Relaxed structures: Pnma IrGe(001) on P63/mmc BN(0001)

3 cells of IrGe(001) on 11 of BN(0001), with [1-10] along [5-4-10]; the film is strained by +2.6% and −1.8% in the plane and −0.4% along its normal. The learned potential PET-MAD placed the film on the substrate, for up to three pairs of terminations. DFT then relaxed up to 6 Å on each side of the interface, with the rest of the substrate held and the rest of the film rigid, and the same atoms of each slab alone.

The interface (66 B, 24 Ge, 24 Ir and 66 N atoms), relaxed in r2SCAN+rVV10:
180
Lattice="-1.2511 6.5011 0 -8.758 -2.1671 0 0 0 44.8" pbc="T T F"
N -7.49 -1.444 7.032
B -8.741 -0.722 7.033
B -6.239 -0.722 7.033
B -3.737 -0.722 7.033
N -8.742 0.723 7.032
N -6.239 0.723 7.032
N -3.737 0.723 7.032
N -1.235 0.723 7.032
B -7.49 1.445 7.033
B -4.988 1.445 7.033
B -2.486 1.445 7.033
N -7.49 2.89 7.032
N -4.988 2.89 7.032
N -2.486 2.89 7.032
B -8.741 3.612 7.033
B -6.239 3.612 7.033
B -3.737 3.612 7.033
B -1.234 3.612 7.033
N -6.239 5.057 7.032
N -3.737 5.057 7.032
N -1.235 5.057 7.032
B -2.486 5.779 7.033
B -7.516 -1.454 10.356
N -8.768 -0.731 10.356
N -6.265 -0.731 10.356
N -3.763 -0.732 10.356
B -8.768 0.713 10.356
B -6.265 0.713 10.356
B -3.763 0.713 10.356
B -1.261 0.713 10.356
N -7.517 1.436 10.356
N -5.014 1.436 10.356
N -2.512 1.436 10.356
B -7.516 2.88 10.356
B -5.014 2.88 10.356
B -2.512 2.88 10.356
N -8.768 3.603 10.356
N -6.266 3.603 10.356
N -3.763 3.603 10.356
N -1.261 3.603 10.356
B -6.265 5.047 10.356
B -3.763 5.047 10.356
B -1.261 5.047 10.356
N -2.512 5.77 10.356
N -7.507 -1.445 13.724
B -8.758 -0.722 13.724
B -6.256 -0.722 13.724
B -3.753 -0.722 13.724
N -8.758 0.722 13.724
N -6.256 0.722 13.724
N -3.753 0.722 13.724
N -1.251 0.722 13.724
B -7.507 1.445 13.724
B -5.005 1.445 13.724
B -2.502 1.445 13.724
N -7.507 2.889 13.724
N -5.005 2.889 13.724
N -2.502 2.889 13.724
B -8.758 3.612 13.724
B -6.256 3.612 13.724
B -3.753 3.612 13.724
B -1.251 3.612 13.724
N -6.256 5.056 13.724
N -3.753 5.056 13.724
N -1.251 5.056 13.724
B -2.502 5.779 13.724
B -7.507 -1.445 16.96
N -8.758 -0.722 16.96
N -6.256 -0.722 16.96
N -3.753 -0.722 16.96
B -8.758 0.722 16.96
B -6.256 0.722 16.96
B -3.753 0.722 16.96
B -1.251 0.722 16.96
N -7.507 1.445 16.96
N -5.005 1.445 16.96
N -2.502 1.445 16.96
B -7.507 2.889 16.96
B -5.005 2.889 16.96
B -2.502 2.889 16.96
N -8.758 3.612 16.96
N -6.256 3.612 16.96
N -3.753 3.612 16.96
N -1.251 3.612 16.96
B -6.256 5.056 16.96
B -3.753 5.056 16.96
B -1.251 5.056 16.96
N -2.502 5.779 16.96
N -7.506 -1.44 20.296
B -8.757 -0.717 20.296
B -6.255 -0.717 20.295
B -3.752 -0.717 20.296
N -8.757 0.728 20.297
N -6.254 0.728 20.295
N -3.753 0.727 20.297
N -1.25 0.728 20.297
B -2.501 1.45 20.297
B -7.505 1.45 20.296
B -5.003 1.45 20.296
N -7.506 2.895 20.296
N -5.004 2.895 20.296
N -2.501 2.894 20.298
B -8.757 3.617 20.296
B -6.255 3.617 20.295
B -3.752 3.617 20.297
B -1.25 3.617 20.297
N -6.255 5.062 20.295
N -3.752 5.062 20.298
N -1.25 5.061 20.298
B -2.501 5.784 20.297
B -7.516 -1.439 23.606
N -8.765 -0.715 23.607
N -6.263 -0.714 23.59
N -3.76 -0.715 23.605
B -8.762 0.729 23.603
B -6.262 0.734 23.59
B -3.761 0.732 23.619
B -1.259 0.73 23.621
N -7.514 1.452 23.591
N -5.011 1.453 23.603
N -2.509 1.452 23.626
B -7.514 2.897 23.62
B -5.012 2.896 23.618
B -2.511 2.895 23.623
N -8.765 3.62 23.616
N -6.263 3.62 23.62
N -3.76 3.619 23.608
N -1.257 3.62 23.62
B -6.261 5.062 23.605
B -3.758 5.064 23.603
B -1.258 5.068 23.615
N -2.509 5.787 23.602
Ge -6.412 -0.17 26.682
Ge -0.916 3.58 26.792
Ge -4.257 5.138 26.778
Ir -8.665 -0.786 27.366
Ir -3.219 2.884 27.386
Ir -6.48 4.253 27.363
Ir -4.348 0.409 27.772
Ir -7.484 1.749 27.776
Ir -2.12 5.417 27.806
Ge -2.025 1.095 28.574
Ge -8.592 3.967 28.568
Ge -5.287 2.558 28.652
Ge -8.225 0.184 29.609
Ge -2.792 3.817 29.643
Ge -6.135 5.265 29.613
Ir -2.6 -0.444 30.393
Ir -5.941 0.993 30.423
Ir -9.263 2.443 30.391
Ir -6.97 -1.544 30.886
Ir -1.547 2.07 30.899
Ir -4.893 3.525 30.918
Ge -3.86 1.233 31.709
Ge -7.196 2.678 31.709
Ge -1.774 6.29 31.709
Ge -6.336 0.035 32.726
Ge -0.914 3.646 32.726
Ge -4.25 5.091 32.726
Ir -8.638 -0.814 33.526
Ir -3.217 2.797 33.526
Ir -6.553 4.242 33.526
Ir -4.263 0.273 34.046
Ir -7.6 1.718 34.046
Ir -2.178 5.329 34.046
Ge -1.962 1.085 34.823
Ge -5.298 2.53 34.823
Ge -8.635 3.975 34.823
Ge -8.23 0.158 35.847
Ge -2.809 3.769 35.847
Ge -6.145 5.214 35.847
Ir -2.607 -0.5 36.635
Ir -5.943 0.945 36.635
Ir -9.28 2.389 36.635
Ir -6.98 -1.559 37.071
Ir -1.558 2.053 37.071
Ir -4.895 3.498 37.071
Ge -3.842 1.267 37.747
Ge -7.178 2.712 37.747
Ge -1.757 6.324 37.747

The strained slab of Pnma IrGe(001) alone (24 Ge and 24 Ir atoms), relaxed in r2SCAN+rVV10:
48
Lattice="-1.2511 6.5011 0 -8.758 -2.1671 0 0 0 25.6" pbc="T T F"
Ge -6.397 -0.132 7.263
Ge -0.906 3.566 7.394
Ge -4.233 5.158 7.42
Ir -8.641 -0.782 8.012
Ir -3.209 2.892 8.029
Ir -6.471 4.28 8.011
Ir -4.346 0.424 8.408
Ir -7.483 1.762 8.406
Ir -2.084 5.408 8.445
Ge -2.004 1.1 9.206
Ge -8.573 3.988 9.219
Ge -5.283 2.577 9.284
Ge -8.21 0.2 10.243
Ge -2.78 3.824 10.28
Ge -6.122 5.285 10.253
Ir -2.582 -0.429 11.032
Ir -9.25 2.457 11.035
Ir -5.925 1.01 11.06
Ir -6.958 -1.527 11.531
Ir -1.531 2.084 11.537
Ir -4.882 3.544 11.557
Ge -3.845 1.25 12.35
Ge -7.181 2.694 12.35
Ge -1.76 6.306 12.35
Ge -6.321 0.051 13.366
Ge -0.899 3.663 13.366
Ge -4.236 5.107 13.366
Ir -8.624 -0.798 14.167
Ir -3.202 2.814 14.167
Ir -6.539 4.258 14.167
Ir -4.249 0.289 14.687
Ir -7.585 1.734 14.687
Ir -2.163 5.346 14.687
Ge -1.947 1.101 15.463
Ge -5.284 2.546 15.463
Ge -8.62 3.991 15.463
Ge -8.216 0.174 16.487
Ge -2.794 3.786 16.487
Ge -6.13 5.23 16.487
Ir -2.592 -0.484 17.276
Ir -5.928 0.961 17.276
Ir -9.265 2.406 17.276
Ir -6.965 -1.543 17.712
Ir -1.543 2.069 17.712
Ir -4.88 3.514 17.712
Ge -3.827 1.283 18.387
Ge -7.164 2.728 18.387
Ge -1.742 6.34 18.387
